Relaxed surfaces of ThYO2N (P3m1)

Miller indices refer to the conventional cell with roughly a = 3.8 Å, c = 6.0 Å. A slab's termination, or an adsorbate's site, needn't be the most stable one. Unless it was free, the lattice is the bulk crystal's, which may come from another functional.

A (01-11) slab (5 N, 10 O, 5 Th and 5 Y atoms), relaxed in r2SCAN with the first 7 atoms held:
25
Lattice="3.8275 0 0 -1.9138 6.7417 0 0 0 29.0349" pbc="T T F"
N 1.914 4.56 12.566
O 0 0.512 13.583
Y 1.914 1.397 14.352
O 0 3.306 14.543
Th 1.914 5.046 14.829
N 0 6.19 15.452
O 1.914 2.142 16.469
O 1.914 3.913 7.944
Y 0 4.856 8.624
O 0 0.209 8.933
Th 1.914 1.85 9.093
N 0 2.944 9.717
O 0 5.569 10.724
Y 1.914 6.519 11.429
O 1.914 1.642 11.505
Th 0 3.438 11.965
Y 0 3.027 17.22
O 1.914 4.922 17.448
Th 0 6.702 17.762
N 0 1.108 18.372
O 0 3.74 19.299
Y 1.914 4.653 20.017
O 0 6.408 20.198
Th 0 1.707 20.615
N 1.914 2.79 21.161

A (11-20) slab (6 N, 12 O, 6 Th and 6 Y atoms), relaxed in r2SCAN:
30
Lattice="5.8705 0 0 0 6.6295 0 0 0 25.1889" pbc="T T F"
N 2.124 2.28 7.763
O 3.86 4.393 7.772
Th 1.543 4.468 7.884
Y 4.282 2.274 7.958
O 0.076 6.485 8.21
O 0.089 3.448 9.54
Th 1.423 1.096 9.628
N 2.187 5.494 9.719
Y 4.44 5.521 9.667
O 3.933 1.173 9.759
Th 1.421 4.417 11.641
O 3.97 4.361 11.615
O 0.021 6.572 11.621
N 2.072 2.197 11.651
Y 4.318 2.17 11.711
Th 1.421 1.102 13.548
N 2.072 5.512 13.538
Y 4.318 5.485 13.478
O 3.97 1.047 13.574
O 0.021 3.257 13.568
O 3.933 4.487 15.43
N 2.187 2.179 15.47
Y 4.44 2.206 15.522
O 0.089 0.134 15.648
Th 1.423 4.411 15.561
O 0.076 3.17 16.979
Y 4.282 5.589 17.231
Th 1.543 1.153 17.305
O 3.86 1.078 17.417
N 2.124 5.595 17.426

A (0001) slab (6 N, 12 O, 6 Th and 6 Y atoms), relaxed in r2SCAN with the first 16 atoms held:
30
Lattice="3.8275 0 0 0 6.6295 0 0 0 33.2315" pbc="T T F"
Y 1.914 1.105 12.112
Y 0 4.42 12.112
O 0 0 13.681
O 1.914 3.315 13.681
Th 0 2.21 15.055
Th 1.914 5.525 15.055
N 1.914 1.105 15.745
N 0 4.42 15.745
O 0 2.21 17.59
O 1.914 5.525 17.59
Y 1.914 1.105 17.982
Y 0 4.42 17.982
O 0 0 19.551
O 1.914 3.315 19.551
Th 0 2.21 20.925
Th 1.914 5.525 20.925
O 0 0.063 8.191
Th 1.914 5.629 9.137
Th 0 2.125 9.232
N 0 4.352 9.784
N 1.914 1.17 9.902
O 1.914 5.537 11.635
O 0 2.199 11.683
N 1.914 1.105 21.481
N 0 4.417 21.621
O 0 2.056 23.231
O 1.914 5.708 23.541
Y 1.914 1.257 23.789
Y 0 4.187 23.987
O 1.914 3.248 24.788

A (01-12) slab (6 N, 12 O, 6 Th and 6 Y atoms), relaxed in r2SCAN with the first 13 atoms held:
30
Lattice="3.8275 0 0 0 8.8551 0 0 0 28.8018" pbc="T T F"
N 1.914 5.54 12.121
O 1.914 2.517 12.202
O 1.914 8.418 12.205
Y 0 0.65 12.644
Th 1.914 6.737 14.103
N 0 8.022 14.319
O 0 2.044 14.403
O 0 4.999 14.399
Y 1.914 3.132 14.841
Th 0 0.363 16.301
N 1.914 1.648 16.516
O 1.914 4.526 16.6
O 1.914 7.48 16.597
O 1.914 3.394 8.04
Y 0 4.382 8.362
O 0 6.039 9.798
Th 1.914 1.799 9.862
O 0 0.25 10.129
N 0 3.06 10.066
Y 1.914 7.069 10.492
Th 0 4.235 12.074
Y 0 5.526 17.075
O 0 0.866 18.732
Th 1.914 2.797 18.683
N 0 4.061 18.692
O 0 6.889 18.764
Y 1.914 7.971 19.177
O 1.914 3.815 20.73
Th 0 5.313 20.692
N 1.914 6.662 20.886

A (0001) slab (9 N, 18 O, 9 Th and 9 Y atoms), relaxed in r2SCAN with the first 24 atoms held:
45
Lattice="6.6295 0 0 3.3148 5.7413 0 0 0 33.2315" pbc="T T F"
Y 4.42 0 12.112
Y 1.105 1.914 12.112
Y 4.42 3.828 12.112
O 0 0 13.681
O 3.315 1.914 13.681
O 6.63 3.828 13.681
Th 2.21 0 15.055
Th 5.525 1.914 15.055
Th 2.21 3.828 15.055
N 4.42 0 15.745
N 1.105 1.914 15.745
N 4.42 3.828 15.745
O 2.21 0 17.59
O 5.525 1.914 17.59
O 2.21 3.828 17.59
Y 4.42 0 17.982
Y 1.105 1.914 17.982
Y 4.42 3.828 17.982
O 0 0 19.551
O 3.315 1.914 19.551
O 6.63 3.828 19.551
Th 2.21 0 20.925
Th 5.525 1.914 20.925
Th 2.21 3.828 20.925
O 0 0 8.158
O 3.315 1.914 8.158
Th 2.122 0.153 9.172
Th 5.436 1.761 9.172
Th 2.386 3.828 9.172
N 7.686 1.998 9.899
N 4.517 3.828 9.899
N 7.686 5.657 9.899
O 2.189 0.035 11.775
O 5.504 1.878 11.775
O 2.251 3.828 11.775
N 7.694 1.984 21.65
N 4.5 3.828 21.65
N 7.694 5.672 21.65
O 2.097 0.196 23.623
O 5.411 1.718 23.623
O 2.436 3.828 23.623
Y 7.619 2.114 23.877
Y 4.651 3.828 23.877
Y 7.619 5.541 23.877
O 6.63 3.828 24.876

A (11-20) slab (12 N, 24 O, 12 Th and 12 Y atoms), relaxed in r2SCAN:
60
Lattice="6.6295 0 0 0 11.741 0 0 0 27.1026" pbc="T T F"
O 4.502 7.905 7.718
Y 2.405 7.404 8.009
Th 4.494 10.195 7.997
N 2.27 9.54 8.1
O 6.094 0.031 8.237
O 0.564 6.359 8.569
Y 5.416 7.209 9.604
Th 1.148 10.739 9.603
N 5.545 3.843 9.709
Th 1.052 4.438 9.747
N 5.73 9.44 9.749
Y 5.571 1.588 9.786
O 1.119 1.933 9.83
O 3.131 6.297 9.837
O 3.608 11.589 9.807
O 0.179 5.903 11.477
N 2.142 9.564 11.482
O 4.434 2.079 11.633
Th 4.466 4.493 11.575
Th 4.457 10.209 11.614
O 6.54 0.022 11.659
Y 2.275 1.613 11.653
N 2.247 3.868 11.657
Y 2.279 7.333 11.751
O 4.464 7.746 11.766
O 3.244 0.008 13.389
Y 5.563 1.558 13.454
O 1.12 1.992 13.515
N 5.557 3.833 13.493
Th 1.15 10.319 13.468
Th 1.15 4.448 13.635
Y 5.563 7.428 13.649
O 1.12 7.863 13.588
N 5.557 9.704 13.609
O 3.244 5.879 13.714
O 4.464 1.876 15.336
Y 2.279 1.463 15.351
O 6.54 5.892 15.443
Y 2.275 7.484 15.45
N 2.247 9.738 15.445
Th 4.457 4.339 15.488
O 4.434 7.949 15.47
Th 4.466 10.363 15.527
O 0.179 0.032 15.625
N 2.142 3.694 15.62
O 3.131 0.426 17.265
O 3.608 5.718 17.296
Y 5.571 7.458 17.317
O 1.119 7.803 17.273
N 5.73 3.569 17.354
N 5.545 9.713 17.394
Th 1.052 10.308 17.356
Y 5.416 1.338 17.498
Th 1.148 4.869 17.499
O 0.564 0.489 18.534
O 6.094 5.902 18.866
N 2.27 3.669 19.003
Y 2.405 1.533 19.093
Th 4.494 4.324 19.105
O 4.502 2.035 19.385
